Relaxed structures from a DFT study of B at the (11-22)[1-100] symmetric tilt grain boundary in hcp Ru

They can include metastable forms and reference structures, such as a clean host or a free molecule. Learned potentials proposed many of the starting structures, and made any amorphous part.

A bicrystal and its third vector (BRu176), relaxed in r2SCAN:
177
Lattice="9.3673 5.0477 0 0 10.0955 -0.0001 0 -0.0002 25.4135" pbc="T T T"
Ru 0.764 2.329 0
Ru 1.581 4.852 0
Ru 6.265 4.853 0
Ru 0.764 7.376 0
Ru 5.448 7.377 0
Ru 1.581 9.9 0
Ru 6.264 9.901 0
Ru 5.447 12.424 0
Ru 3.111 3.064 1.249
Ru 3.917 5.587 1.25
Ru 8.6 5.588 1.25
Ru 3.112 8.111 1.249
Ru 7.795 8.112 1.25
Ru 3.916 10.635 1.25
Ru 8.599 10.635 1.249
Ru 7.794 13.159 1.25
Ru 1.581 1.25 2.324
Ru 0.763 3.773 2.323
Ru 5.446 3.773 2.324
Ru 1.581 6.297 2.323
Ru 6.265 6.297 2.324
Ru 0.763 8.821 2.323
Ru 5.446 8.822 2.323
Ru 6.265 11.345 2.325
Ru 3.12 4.497 3.506
Ru 7.803 4.496 3.506
Ru 3.909 7.02 3.506
Ru 8.592 7.02 3.507
Ru 3.119 9.543 3.506
Ru 7.804 9.544 3.506
Ru 3.908 12.067 3.506
Ru 8.592 12.068 3.505
Ru 1.562 2.691 4.622
Ru 0.782 5.216 4.621
Ru 5.466 5.216 4.623
Ru 1.563 7.739 4.619
Ru 6.247 7.739 4.622
Ru 0.782 10.261 4.623
Ru 5.466 10.262 4.623
Ru 6.246 12.787 4.622
Ru 3.907 3.43 5.786
Ru 3.122 5.954 5.783
Ru 7.805 5.953 5.788
Ru 3.907 8.479 5.785
Ru 8.59 8.478 5.786
Ru 3.122 11.003 5.785
Ru 7.805 11.003 5.783
Ru 8.589 13.527 5.784
Ru 0.781 1.617 6.901
Ru 1.565 4.14 6.903
Ru 6.248 4.14 6.907
Ru 0.779 6.661 6.901
Ru 5.466 6.664 6.908
Ru 1.567 9.187 6.901
Ru 6.249 9.188 6.905
Ru 5.464 11.712 6.907
Ru 3.125 2.356 8.067
Ru 3.905 4.881 8.065
Ru 8.586 4.879 8.072
Ru 3.124 7.403 8.068
Ru 7.807 7.404 8.072
Ru 3.905 9.926 8.07
Ru 8.585 9.929 8.066
Ru 7.808 12.451 8.068
Ru 0.778 3.078 9.179
Ru 5.46 3.075 9.187
Ru 1.565 5.594 9.186
Ru 6.252 5.598 9.192
Ru 0.78 8.111 9.17
Ru 5.462 8.125 9.185
Ru 1.566 10.647 9.173
Ru 6.252 10.646 9.187
Ru 3.121 3.833 10.359
Ru 3.92 6.325 10.373
Ru 8.595 6.336 10.356
Ru 3.102 8.837 10.37
Ru 7.78 8.849 10.366
Ru 3.922 11.375 10.373
Ru 8.602 11.36 10.372
Ru 7.78 13.884 10.364
Ru 1.62 1.995 11.394
Ru 0.771 4.515 11.45
Ru 5.442 4.506 11.445
Ru 6.245 7.038 11.445
Ru 0.785 9.498 11.404
Ru 1.578 7.016 11.453
Ru 5.441 9.561 11.451
Ru 6.251 12.08 11.452
B 0.296 1.005 12.708
Ru 3.911 2.709 12.707
Ru 3.116 5.232 12.707
Ru 7.738 5.192 12.707
Ru 3.922 7.76 12.707
Ru 8.518 7.802 12.707
Ru 3.112 10.278 12.707
Ru 7.778 10.317 12.707
Ru 8.601 12.796 12.707
Ru 1.62 1.995 14.021
Ru 0.771 4.515 13.964
Ru 5.442 4.506 13.969
Ru 1.578 7.015 13.96
Ru 6.245 7.038 13.969
Ru 0.785 9.497 14.01
Ru 5.441 9.561 13.963
Ru 6.251 12.08 13.962
Ru 3.92 6.325 15.041
Ru 3.102 8.836 15.044
Ru 7.78 8.849 15.048
Ru 3.922 11.374 15.041
Ru 8.602 11.36 15.042
Ru 3.121 3.832 15.055
Ru 8.595 6.336 15.058
Ru 7.78 13.883 15.051
Ru 0.778 3.078 16.235
Ru 5.46 3.075 16.227
Ru 1.566 5.594 16.228
Ru 6.252 5.598 16.222
Ru 0.78 8.111 16.244
Ru 5.462 8.125 16.229
Ru 1.566 10.647 16.241
Ru 6.252 10.646 16.228
Ru 3.125 2.356 17.348
Ru 3.905 4.881 17.349
Ru 8.586 4.879 17.342
Ru 3.124 7.403 17.346
Ru 7.807 7.403 17.342
Ru 3.905 9.926 17.344
Ru 8.585 9.929 17.348
Ru 7.808 12.45 17.346
Ru 0.781 1.617 18.513
Ru 1.565 4.14 18.511
Ru 6.248 4.14 18.507
Ru 0.779 6.661 18.513
Ru 5.466 6.663 18.506
Ru 1.567 9.186 18.514
Ru 6.249 9.188 18.509
Ru 5.464 11.712 18.507
Ru 3.907 3.43 19.628
Ru 3.122 5.954 19.631
Ru 7.806 5.953 19.626
Ru 3.907 8.479 19.629
Ru 8.59 8.478 19.628
Ru 3.122 11.003 19.628
Ru 7.805 11.003 19.631
Ru 8.59 13.527 19.63
Ru 1.562 2.691 20.793
Ru 0.782 5.216 20.794
Ru 5.466 5.215 20.791
Ru 1.563 7.739 20.795
Ru 6.246 7.739 20.792
Ru 0.782 10.261 20.791
Ru 5.466 10.262 20.791
Ru 6.246 12.786 20.792
Ru 3.12 4.497 21.909
Ru 7.803 4.495 21.908
Ru 3.909 7.02 21.908
Ru 8.592 7.02 21.907
Ru 3.119 9.542 21.908
Ru 7.804 9.544 21.908
Ru 3.908 12.067 21.908
Ru 8.592 12.068 21.909
Ru 1.581 1.25 23.09
Ru 0.763 3.773 23.091
Ru 5.446 3.773 23.09
Ru 1.582 6.297 23.091
Ru 6.266 6.297 23.09
Ru 0.763 8.821 23.091
Ru 5.446 8.822 23.091
Ru 6.265 11.345 23.09
Ru 3.111 3.064 24.165
Ru 3.917 5.587 24.165
Ru 8.6 5.588 24.165
Ru 3.112 8.111 24.165
Ru 7.795 8.112 24.165
Ru 3.916 10.635 24.165
Ru 8.6 10.635 24.165
Ru 7.795 13.159 24.165

A bicrystal and its third vector (BRu44), relaxed in r2SCAN:
45
Lattice="4.6836 0 0.0001 0 5.0477 0 0.0006 -0.0001 25.5266" pbc="T T T"
Ru 0.769 2.332 0
Ru 1.584 4.856 0
Ru 3.921 0.54 1.25
Ru 3.115 3.065 1.249
Ru 1.584 1.253 2.324
Ru 0.768 3.776 2.324
Ru 3.912 1.973 3.507
Ru 3.124 4.497 3.506
Ru 0.786 0.166 4.624
Ru 1.566 2.69 4.622
Ru 3.125 0.907 5.783
Ru 3.91 3.432 5.786
Ru 0.785 1.616 6.905
Ru 1.569 4.143 6.901
Ru 3.125 2.36 8.071
Ru 3.902 4.885 8.071
Ru 1.567 0.549 9.184
Ru 0.78 3.069 9.169
Ru 3.897 1.293 10.376
Ru 3.101 3.82 10.365
Ru 1.594 1.988 11.425
Ru 0.766 4.462 11.424
Ru 3.05 0.166 12.763
B 0.305 0.988 12.765
Ru 3.81 2.72 12.763
Ru 1.596 1.988 14.103
Ru 0.768 4.462 14.104
Ru 3.899 1.292 15.151
Ru 3.102 3.82 15.162
Ru 1.569 0.548 16.343
Ru 0.782 3.069 16.359
Ru 3.126 2.36 17.456
Ru 3.904 4.884 17.456
Ru 0.787 1.615 18.623
Ru 1.571 4.142 18.626
Ru 3.127 0.906 19.744
Ru 3.911 3.431 19.741
Ru 0.788 0.165 20.904
Ru 1.567 2.69 20.906
Ru 3.913 1.972 22.02
Ru 3.126 4.496 22.021
Ru 1.586 1.252 23.203
Ru 0.769 3.775 23.203
Ru 3.922 0.54 24.278
Ru 3.117 3.064 24.278
